Relaxed structures: amorphous Sb35Sn15Se50

A learned potential made each cell by melting and quenching, and DFT then relaxed it at 0 K.

A cell of the glass, with its volume free (Sb34Se49Sn15), relaxed in r2SCAN+rVV10:
98
Lattice="14.3007 0 0 0 14.3007 0 0 0 14.3007" pbc="T T T"
Sb 5.308 5.381 0.222
Se 4.78 11.192 0.224
Sb 6.173 0.868 0.461
Se 7.126 8.032 0.514
Sb 12.963 6.217 0.874
Sn 2.251 9.448 0.988
Sb 11.223 1.205 1.127
Sb 1.838 3.639 1.12
Sb 3.838 13.545 1.094
Se 10.464 9.613 1.275
Sn 12.72 10.872 1.497
Se 1.003 11.789 1.861
Se 14.072 8.349 1.965
Se 2.851 5.843 2.183
Se 9.953 5.827 2.214
Se 6.493 4.093 2.303
Se 11.533 13.266 2.387
Se 9.165 2.081 2.512
Sb 5.942 10.592 2.6
Sb 8.373 12.258 2.567
Se 3.291 2.075 2.884
Se 13.607 4.64 2.948
Sn 11.095 8.124 3.386
Sb 7.249 0.45 3.549
Sb 7.61 6.298 3.45
Se 3.206 8.914 3.501
Sb 4.6 12.804 3.834
Sb 0.854 6.399 4.147
Sn 10.548 3.871 4.206
Sn 4.5 4.403 4.16
Se 12.675 10.868 4.406
Sb 13.25 13.476 4.628
Se 8.821 8.82 4.676
Sb 1.478 2.107 4.832
Sb 2.369 10.975 4.819
Sn 10.076 11.627 5.32
Se 8.403 4.877 5.481
Se 5.546 6.898 5.741
Sn 6.023 9.575 5.674
Se 1.909 4.531 5.834
Se 12.925 6.748 6.093
Se 11.334 13.979 6.226
Sn 7.912 0.773 6.432
Se 5.589 2.43 6.352
Sb 3.498 0.711 6.474
Se 13.11 2.724 6.648
Se 6.71 12.663 6.63
Se 0.854 13.223 6.821
Sn 3.14 7.222 6.914
Se 3.609 10.082 7.041
Sn 9.355 7.682 7.074
Sn 13.628 9.314 7.056
Se 10.977 10.022 7.433
Sn 10.292 3.113 7.609
Sb 13.778 4.946 7.887
Se 7.208 9.221 8.13
Sb 14.157 0.822 8.448
Sb 2.416 2.132 8.821
Sb 7.874 11.723 8.771
Se 4.605 5.957 8.89
Sn 5.666 3.285 9.004
Se 11.405 5.221 9.037
Sb 4.174 13.23 9.114
Se 8.174 4.252 9.235
Sb 1.774 11.554 9.31
Se 10.776 1.284 9.525
Sn 11.804 11.987 9.517
Se 1.161 7.209 9.805
Se 13.286 9.659 9.865
Se 7.288 0.524 10.156
Sb 10.706 8.593 10.422
Se 5.872 11.761 10.506
Se 0.134 13.192 10.677
Se 0.12 2.942 10.777
Sb 2.815 5.452 10.75
Sb 4.645 8.97 10.866
Sb 8.933 2.382 10.977
Sb 3.089 0.525 11.19
Se 8.056 7.597 11.193
Se 10.02 10.904 11.318
Sb 12.994 5.299 11.492
Se 2.728 10.617 11.685
Sb 5.611 1.624 11.919
Sb 12.723 1.513 12.033
Sn 0.496 8.686 12.109
Se 3.755 7.122 12.542
Se 11.818 7.589 12.607
Sb 6.963 9.565 12.619
Se 11.498 3.714 13.001
Se 7.223 4.466 13.013
Se 13.051 11.392 13.257
Se 9.964 0.086 13.438
Se 0.603 5.695 13.546
Sb 8.83 6.457 13.507
Sb 0.896 12.863 13.507
Se 3.748 3.421 13.635
Sb 7.839 12.945 14.069
Se 14.284 0.926 14.215

A cell of the glass, with its volume free (Sb36Se51Sn15), relaxed in r2SCAN+rVV10:
102
Lattice="14.6031 0 0 0 14.6031 0 0 0 14.6031" pbc="T T T"
Sn 4.186 0.449 0.28
Se 6.818 1.655 0.43
Se 2.951 3.079 0.365
Se 12.314 10.187 0.498
Sn 12.939 13.64 0.527
Sn 12.096 2.81 0.665
Se 12.051 6.226 0.725
Se 1.39 11.795 0.847
Se 10.548 0.589 1.035
Se 14.257 1.273 1.425
Se 6.752 8.774 1.529
Sb 4.111 8.758 1.645
Se 8.579 5.056 1.684
Se 0.761 7.889 1.78
Se 4.149 6.214 1.923
Sb 10.511 9.072 2.223
Se 9.425 11.463 2.513
Sb 14.11 10.404 2.618
Sn 3.377 12.179 2.744
Sb 7.653 1.62 2.823
Se 0.799 4.266 2.813
Se 12.597 12.694 3.079
Sn 6.552 6.425 3.223
Se 11.558 3.158 3.302
Se 2.329 14.598 3.35
Sb 13.882 6.421 3.403
Sb 10.526 5.496 3.469
Se 6.22 14.108 3.47
Se 5.895 3.409 3.617
Sb 7.285 10.527 3.652
Se 12.319 8.927 4.109
Sb 2.904 4.834 4.467
Se 1.73 10.861 4.567
Se 8.716 8.611 4.682
Sn 14.329 2.606 4.752
Sb 4.259 0.606 4.933
Sb 9.29 14.002 5.029
Sb 1.308 7.012 5.441
Sb 13.729 13.731 5.36
Se 9.144 4.962 5.806
Sb 3.309 9.112 5.86
Se 13.034 4.609 6.106
Sn 10.351 10.435 6.12
Sn 6.72 3.642 6.186
Se 8.087 12.039 6.205
Sn 10.659 2.653 6.448
Se 1.939 3.248 6.365
Se 3.942 13.084 6.412
Se 8.195 1.186 6.608
Se 4.885 6.165 6.59
Sb 14.131 11.098 6.557
Se 11.411 13.948 6.638
Sb 7.407 7.69 7.516
Sb 0.405 5.357 7.63
Se 0.506 0.445 7.665
Se 13.208 7.59 7.749
Se 5.848 9.808 7.768
Se 2.073 9.279 8.158
Sb 5.796 13.905 8.21
Sn 1.541 12.514 8.255
Se 9.643 8.994 8.374
Se 4.794 1.675 8.58
Sb 3.891 5.011 8.767
Sn 10.89 6.521 8.843
Sb 12.729 11.172 9.188
Sb 10.351 3.064 9.393
Sb 6.498 3.977 9.564
Sb 11.39 0.395 9.729
Sb 9.468 12.492 9.713
Sn 4.111 9.731 9.85
Se 12.739 4.023 9.922
Se 7.536 6.52 9.934
Sb 13.967 8.697 9.965
Se 4.188 12.723 10.049
Sb 14.238 0.624 10.096
Se 7.952 14.528 10.384
Sb 7.494 10.507 10.611
Sb 3 0.873 10.717
Se 3.771 6.821 10.658
Sb 14.587 12.501 10.902
Se 2.113 3.429 11.204
Se 11.808 7.641 11.276
Sn 6.016 7.947 11.803
Sn 6.367 12.862 11.91
Se 11.659 0.403 12.332
Se 5.118 1.006 12.265
Sb 12.469 5.216 12.267
Sb 10.478 11.951 12.428
Sb 6.236 3.648 12.476
Se 9.918 4.726 12.464
Se 9.092 9.703 12.494
Sb 3.561 4.758 12.907
Se 1.764 14.484 13.09
Sb 9.233 0.939 13.338
Sb 2.86 11.217 13.335
Se 6.697 6.113 13.636
Sb 0.824 2.195 13.743
Se 3.423 8.663 13.727
Se 8.501 13.06 13.781
Sb 9.388 6.579 14.246
Sn 13.737 8 14.21
Se 5.064 12.129 14.291

A cell of the glass, with its volume free (Sb34Se49Sn15), relaxed in r2SCAN+rVV10:
98
Lattice="14.4378 0 0 0 14.4378 0 0 0 14.4378" pbc="T T T"
Se 8.867 5.046 0.059
Sb 11.128 12.192 0.308
Se 13.502 6.227 0.351
Sb 7.32 8.739 0.562
Se 8.222 13.828 0.679
Sb 6.439 5.953 0.826
Se 13.252 10.937 1.117
Se 3.954 2.976 1.163
Sb 12.125 4.173 1.156
Se 3.52 6.545 1.395
Sb 4.287 0.395 1.825
Se 14.101 2.522 1.781
Se 1.884 14.07 1.861
Se 10.807 8.992 2.226
Sn 12.53 0.238 2.54
Se 10.276 1.776 2.455
Sb 9.394 11.196 2.455
Sn 4.402 11.274 2.521
Sb 6.375 3.79 2.792
Se 1.979 10.208 2.937
Sb 2.371 3.919 3.14
Sb 9.403 6.985 3.326
Se 5.638 9.041 3.531
Sb 3.452 7.696 3.762
Sb 0.049 7.023 3.887
Sn 12.851 10.616 3.938
Se 10.888 12.631 4.063
Sb 11.873 5.64 4.154
Se 2.531 1.745 4.589
Se 8.34 4.505 4.616
Sb 4.672 5.169 4.595
Sb 10.625 2.481 4.956
Se 4.292 12.608 4.97
Se 12.906 1.093 5.129
Se 0.029 12.564 5.092
Se 0.442 4.865 5.338
Sb 8.579 8.946 5.317
Sn 2.017 10.733 5.652
Se 14.336 8.662 5.835
Se 8.928 0.737 5.947
Se 11.013 9.616 6.239
Sb 5.569 10.977 6.497
Sb 3.045 3.248 6.658
Sb 6.873 4.748 6.787
Se 11.577 6.149 6.773
Se 3.953 7.891 6.935
Sb 10.335 12.154 6.886
Sb 13.04 13.517 7.126
Se 5.284 2.05 7.344
Se 7.852 7.327 7.255
Sb 14.211 6.416 7.637
Se 7.064 12.756 7.626
Sn 11.707 3.524 7.681
Se 2.17 13.818 7.767
Sb 1.141 1.794 8.314
Sb 8.512 1.341 8.459
Sn 2.803 6.077 8.454
Se 9.05 3.905 8.565
Se 4 10.917 8.656
Sn 10.559 8.442 8.907
Sn 5.711 8.184 8.979
Se 13.812 4.266 9.146
Se 10.782 0.569 9.43
Sb 4.084 13.417 9.435
Se 10.186 11.114 9.477
Se 5.263 5.342 9.573
Se 13.194 8.179 9.647
Sn 7.512 10.954 9.602
Se 13.281 12.111 9.83
Sn 5.2 2.53 9.985
Sb 0.62 10.063 10.137
Se 2.575 2.314 10.414
Se 2.718 7.887 10.486
Sb 0.455 13.96 10.752
Se 7.236 13.101 11.182
Se 8.725 7.675 11.4
Se 2.515 12.507 11.423
Se 11.155 4.963 11.63
Sn 9.802 14.002 11.787
Sb 8.445 5.083 11.91
Se 8.334 1.878 12.026
Sn 13.789 5.773 12.172
Se 14.11 3.065 12.287
Sb 2.325 6.165 12.335
Sb 5.36 5.6 12.526
Sb 5.884 8.535 12.456
Se 14.366 9.758 12.588
Sb 11.678 2.796 13.012
Se 9.77 10.64 13.115
Se 13.893 13.927 13.219
Se 4.896 0.089 13.621
Sn 6.598 12.19 13.681
Se 3.853 9.784 13.758
Sb 9.9 8.094 13.859
Sn 1.24 1.513 14.154
Sb 7.099 1.538 14.241
Sn 1.044 11.856 14.198
Sb 1.885 8.195 14.345

A cell of the glass, with its volume free (Sb36Se51Sn15), relaxed in r2SCAN+rVV10:
102
Lattice="14.5326 0 0 0 14.5326 0 0 0 14.5326" pbc="T T T"
Sn 14.236 11.301 0.052
Sb 6.798 5.03 0.255
Se 13.481 0.165 0.389
Se 9.461 0.755 0.371
Se 13.984 8.512 0.601
Se 11.649 11.936 0.583
Sb 10.827 9.504 0.66
Se 2.746 13.925 0.731
Sb 8.033 10.081 0.885
Se 3.315 6.744 1.104
Se 5.123 3.245 1.217
Se 1.334 3.29 1.296
Sn 10.015 6.482 1.401
Sb 11.597 1.688 1.513
Se 8.707 4.193 1.715
Sb 0.751 14.128 2.295
Se 7.842 7.928 2.365
Sb 13.607 5.187 2.505
Sn 1.491 8.719 2.485
Se 5.785 14.259 2.473
Se 4.824 10.809 2.599
Se 0.058 11.611 2.763
Se 8.877 11.611 2.911
Sb 7.475 1.4 3.542
Se 11.258 5.667 3.766
Sb 13.864 2.588 3.871
Se 12.009 9.462 3.992
Sn 6.52 12.317 4.108
Sb 3.203 1.194 4.205
Se 0.404 6.714 4.216
Sb 4.67 8.772 4.175
Sb 4.706 4.889 4.28
Sn 2.706 12.168 4.411
Sb 11.299 14.195 4.434
Se 7.232 5.588 4.607
Sn 9.285 9.419 4.637
Se 1.545 3.096 5.229
Sb 5.468 2.376 5.445
Sb 12.528 7.4 5.426
Se 9.729 3.222 5.53
Se 2.597 9.682 5.486
Sb 8.648 14.034 5.527
Se 6.503 9.648 5.879
Sb 12.017 1.961 6.093
Sb 12.22 11.85 6.142
Se 0.71 12.849 6.28
Se 4.658 13.057 6.355
Se 4.15 6.143 6.54
Se 9.719 7.107 6.687
Sb 6.761 6.684 6.904
Se 9.834 11.094 6.985
Sn 2.307 0.569 7.146
Sb 8.243 1.824 7.268
Se 13.549 9.522 7.674
Sb 1.421 5.377 7.816
Sb 4.967 10.915 7.764
Sb 10.038 4.882 8.181
Se 13.315 5.07 8.207
Sb 1.078 11.095 8.184
Se 12.501 13.662 8.19
Se 4.06 2.661 8.468
Se 7.45 4.481 8.507
Sn 10.342 9.018 8.766
Se 10.14 1.79 9.034
Se 6.814 12.232 9.039
Sb 0.143 1.873 9.053
Se 1.752 7.707 9.091
Se 7.649 8.642 9.343
Se 2.965 13.523 9.537
Sn 10.142 13.632 9.617
Sb 4.362 7.67 9.798
Sb 5.029 0.695 9.913
Sn 13.531 7.8 9.927
Sb 2.14 3.7 10.094
Sb 13.739 12.28 10.073
Sb 12.858 3.761 10.487
Se 10.312 5.805 10.663
Sb 0.937 14.447 11.021
Sb 7.734 6.061 11.084
Se 4.471 9.87 11.148
Sb 7.193 10.577 11.05
Se 10.203 10.839 11.143
Se 7.808 0.271 11.652
Se 14.375 9.753 11.717
Se 14.481 5.211 11.863
Se 4.301 6.24 11.909
Se 11.546 14.32 11.858
Se 4.082 1.452 12.179
Sn 9.808 2.076 12.43
Sb 10.789 8.641 12.442
Se 7.327 3.808 12.55
Sn 2.789 12.396 13.025
Se 8.378 7.802 13.113
Sb 1.206 8.129 13.208
Sn 9.719 12.931 13.305
Se 5.468 12.388 13.356
Sn 14.523 2.574 13.546
Sb 6.053 0.371 13.605
Sn 4.948 8.26 13.745
Se 12.167 3.62 14.358
Sb 3.174 4.421 14.446
Se 2.781 9.959 14.39

A cell of the glass, with its volume free (Sb34Se49Sn15), relaxed in r2SCAN+rVV10:
98
Lattice="14.3486 0 0 0 14.3486 0 0 0 14.3486" pbc="T T T"
Sn 3.905 13.366 0.173
Sb 14.284 12.501 0.438
Sb 8.866 13.775 0.351
Sb 1.548 2.949 0.468
Se 5.775 7.615 0.46
Se 10.646 8.641 0.469
Se 3.654 10.499 0.868
Sb 10.512 3.909 1.743
Se 1.696 14.073 1.678
Se 11.667 14.238 1.847
Se 5.138 3.725 1.997
Se 0.746 4.927 2.028
Sb 14.107 7.754 2.043
Se 8.72 5.797 2.091
Se 5.515 0.031 2.168
Sb 8.713 11.676 2.337
Se 8.708 2.171 2.525
Sb 3.208 5.914 2.958
Sb 6.919 8.746 3.125
Sn 12.994 1.839 3.177
Se 13.129 10.189 3.197
Sn 10.606 8.85 3.325
Sb 4.499 10.314 3.303
Se 12.184 6.587 3.366
Sb 3.901 1.647 3.508
Sb 7.147 4.347 3.616
Se 1.706 8.055 3.76
Sb 10.761 12.953 3.919
Sb 6.441 12.358 4.011
Sn 1.565 12.144 4.095
Se 5.757 6.715 4.341
Se 14.264 14.251 4.608
Sb 9.219 0.816 4.93
Se 2.66 4.526 5.118
Se 5.709 2.126 5.387
Se 7.397 10.125 5.379
Se 3.056 14.079 5.527
Se 11.476 1.901 5.596
Sb 13.451 5.194 5.62
Sn 13.391 9.554 5.761
Se 10.984 5.707 6.387
Se 10.94 9.702 6.368
Sb 0.665 7.412 6.628
Se 3.534 10.373 6.738
Sn 12.829 13.489 6.709
Sb 5.382 14.069 6.704
Sn 4.794 4.497 6.769
Se 0.377 11.519 6.752
Se 8.862 13.064 6.895
Sb 1.071 2.279 7.055
Sb 5.511 8.396 7.091
Se 8.11 7.235 7.337
Se 8.239 3.165 7.474
Sb 10.751 3.582 8.041
Se 13.981 4.189 8.093
Sb 5.727 11.128 8.146
Sn 10.802 7.773 8.375
Se 14.202 0.56 8.676
Sb 10.586 12.51 8.73
Sn 8.087 0.792 8.803
Sb 3.141 3.083 8.856
Se 13.679 7.791 8.926
Se 4.25 0.74 9.001
Se 4.086 7.196 9.053
Sn 2.482 9.461 9.166
Sb 7.527 5.847 9.397
Sb 1.863 13.242 9.528
Se 10.663 0.605 9.582
Se 8.225 11.752 10.048
Se 9.971 5.111 10.183
Se 4.316 11.266 10.336
Sn 0.678 5.929 10.473
Se 14.279 11.719 10.867
Se 7.349 8.04 11.08
Se 11.254 9.509 11.207
Sb 6.271 14.029 11.571
Se 1.875 0.283 11.752
Se 8.218 1.377 11.91
Sb 2.812 7.803 11.895
Sn 12.348 3.447 12.081
Sb 5.879 4.639 12.099
Sb 8.928 10.465 12.189
Sb 13.718 14.063 12.353
Se 2.057 3.897 12.485
Sn 10.757 6.968 12.457
Se 13.273 5.937 12.639
Se 4.698 1.385 12.947
Sb 1.696 11.192 12.863
Sn 5.13 9.545 13
Se 10.53 12.499 13.063
Sb 7.653 6.584 13.299
Se 0.799 8.83 13.364
Se 10.073 3.827 13.545
Sn 12.295 10.301 13.601
Se 6.807 12.42 13.645
Sb 3.682 5.657 13.666
Sb 6.838 2.595 13.876
Se 13.532 2.064 14.19

A cell of the glass, with its volume free (Sb36Se51Sn15), relaxed in r2SCAN+rVV10:
102
Lattice="14.5824 0 0 0 14.5824 0 0 0 14.5824" pbc="T T T"
Sb 2.232 9.983 0.176
Sb 1.019 2.948 0.388
Sb 8.856 9.808 0.41
Sb 2.646 13.7 0.477
Se 3.922 7.975 0.641
Se 11.967 5.984 0.662
Sn 9.181 4.747 0.796
Sb 12.927 14.23 0.784
Se 10.082 2.05 1.034
Sb 7.48 13.482 1.321
Se 4.768 0.397 1.372
Se 3.269 3.864 1.502
Se 6.612 4.26 1.529
Sb 0.032 8.93 1.812
Se 9.858 12.368 1.909
Se 6.737 10.168 2.015
Se 2.889 11.591 2.133
Sb 0.767 0.634 2.16
Sb 6.24 6.746 2.33
Sb 1.671 6.676 2.515
Sb 8.031 1.489 2.559
Sb 12.226 6.343 3.25
Sb 9.064 10.108 3.198
Se 14.386 4.933 3.536
Se 14.205 11.759 3.481
Sn 5.326 12.549 3.59
Se 8.52 7.016 3.709
Sn 3.333 1.563 3.949
Sb 10.301 4.202 3.946
Se 12.005 2.177 4.058
Sb 2.995 8.854 4.58
Sn 12.092 9.565 4.604
Sb 9.587 0.272 4.681
Sb 12.636 13.416 4.695
Se 4.939 6.246 4.78
Se 5.277 10.214 5.125
Se 5.703 2.32 5.178
Se 7.539 13.185 5.322
Se 3.541 13.72 5.369
Sb 1.158 10.903 5.537
Se 2.042 3.259 5.806
Sn 1.137 6.084 5.873
Sb 7.04 7.24 5.905
Se 14.27 8.733 5.905
Se 14.535 14.541 6.041
Se 10.507 7.989 6.32
Sb 13.318 2.214 6.422
Se 11.896 11.621 6.482
Sn 5.709 0.14 6.839
Sb 10.149 4.574 6.815
Se 7.578 4.961 7.008
Sb 9.152 1.865 7.086
Sb 4.264 3.694 7.065
Sn 9.202 10.739 7.067
Se 13.42 5.536 7.405
Sb 5.059 11.533 7.404
Se 11.477 1.01 7.919
Sb 12.317 7.798 8.251
Se 2.905 10.315 8.286
Se 6.634 9.84 8.662
Se 2.347 5.589 8.853
Sb 1.535 12.479 8.943
Se 8.987 13.128 8.863
Se 3.955 1.866 8.958
Se 0.172 1.818 9.349
Se 10.397 9.986 9.528
Sb 11.544 12.319 9.509
Se 10.877 6.125 9.8
Sb 12.706 3.407 10.005
Se 14.276 11.062 10.071
Sn 0.202 6.848 10.155
Se 5.748 12.982 10.182
Sb 2.105 3.261 10.442
Sb 4.147 6.937 10.531
Sb 7.957 11.338 10.46
Se 7.506 1.787 10.572
Sn 7.194 4.598 10.59
Se 7.769 7.941 10.91
Sb 4.271 11.045 11.238
Se 2.508 12.993 11.41
Sb 11.511 1.135 11.526
Se 14.222 4.708 11.737
Se 2.161 7.958 11.796
Sn 14.094 13.246 11.829
Se 4.795 4.866 12.045
Sb 9.976 7.226 11.975
Sn 5.753 0.395 12.086
Se 11.329 12.465 12.217
Se 13.103 8.752 12.319
Se 9.207 4.676 12.553
Sb 9.008 1.829 12.898
Sn 5.76 8.234 12.914
Se 2.374 1.722 13.104
Se 8.02 13.88 13.32
Se 5.642 10.929 13.43
Se 13.146 1.475 13.535
Sn 12.05 10.513 14.004
Sn 2.451 5.88 14.135
Sn 4.792 2.584 14.219
Sb 14.075 7.2 14.196
Se 14.303 12.122 14.345
Se 7.762 7.38 14.571
